Relaxed structures: Na2SrSnO4

A uniaxial stress strained Na2SrSnO4 along [0001]. Positive strain is tensile. Indices refer to the conventional cell of the ordered crystal (P-6m2). The atoms and the rest of the lattice relaxed, so that the only stress is the imposed one.

Na2SrSnO4 (P-6m2), -1.6% uniaxial strain along [0001], relaxed in PBE (VASP):
{"group": "P-6m2", "cell": {"a": 4.051, "c": 9.221}, "sites": [["Na", "2h", "1/3", "2/3", 0.2498], ["O", "1c", "1/3", "2/3", 0], ["O", "1d", "1/3", "2/3", 0.5], ["O", "2g", 0, 0, 0.2112], ["Sn", "1a", 0, 0, 0], ["Sr", "1b", 0, 0, 0.5]]}

Na2SrSnO4 (P-6m2), -0.8% uniaxial strain along [0001], relaxed in PBE (VASP):
{"group": "P-6m2", "cell": {"a": 4.045, "c": 9.296}, "sites": [["Na", "2h", "1/3", "2/3", 0.2493], ["O", "1c", "1/3", "2/3", 0], ["O", "1d", "1/3", "2/3", 0.5], ["O", "2g", 0, 0, 0.2099], ["Sn", "1a", 0, 0, 0], ["Sr", "1b", 0, 0, 0.5]]}

Na2SrSnO4 (P-6m2), +0.8% uniaxial strain along [0001], relaxed in PBE (VASP):
{"group": "P-6m2", "cell": {"a": 4.033, "c": 9.446}, "sites": [["Na", "2h", "1/3", "2/3", 0.248], ["O", "1c", "1/3", "2/3", 0], ["O", "1d", "1/3", "2/3", 0.5], ["O", "2g", 0, 0, 0.2073], ["Sn", "1a", 0, 0, 0], ["Sr", "1b", 0, 0, 0.5]]}

Na2SrSnO4 (P-6m2), +1.6% uniaxial strain along [0001], relaxed in PBE (VASP):
{"group": "P-6m2", "cell": {"a": 4.028, "c": 9.521}, "sites": [["Na", "2h", "1/3", "2/3", 0.2472], ["O", "1c", "1/3", "2/3", 0], ["O", "1d", "1/3", "2/3", 0.5], ["O", "2g", 0, 0, 0.206], ["Sn", "1a", 0, 0, 0], ["Sr", "1b", 0, 0, 0.5]]}

Na2SrSnO4 (P-6m2), +1.6% uniaxial strain along [0001], other dimensions held, relaxed in PBE (VASP):
{"group": "P-6m2", "cell": {"a": 4.039, "c": 9.521}, "sites": [["Na", "2h", "1/3", "2/3", 0.2471], ["O", "1c", "1/3", "2/3", 0], ["O", "1d", "1/3", "2/3", 0.5], ["O", "2g", 0, 0, 0.206], ["Sn", "1a", 0, 0, 0], ["Sr", "1b", 0, 0, 0.5]]}
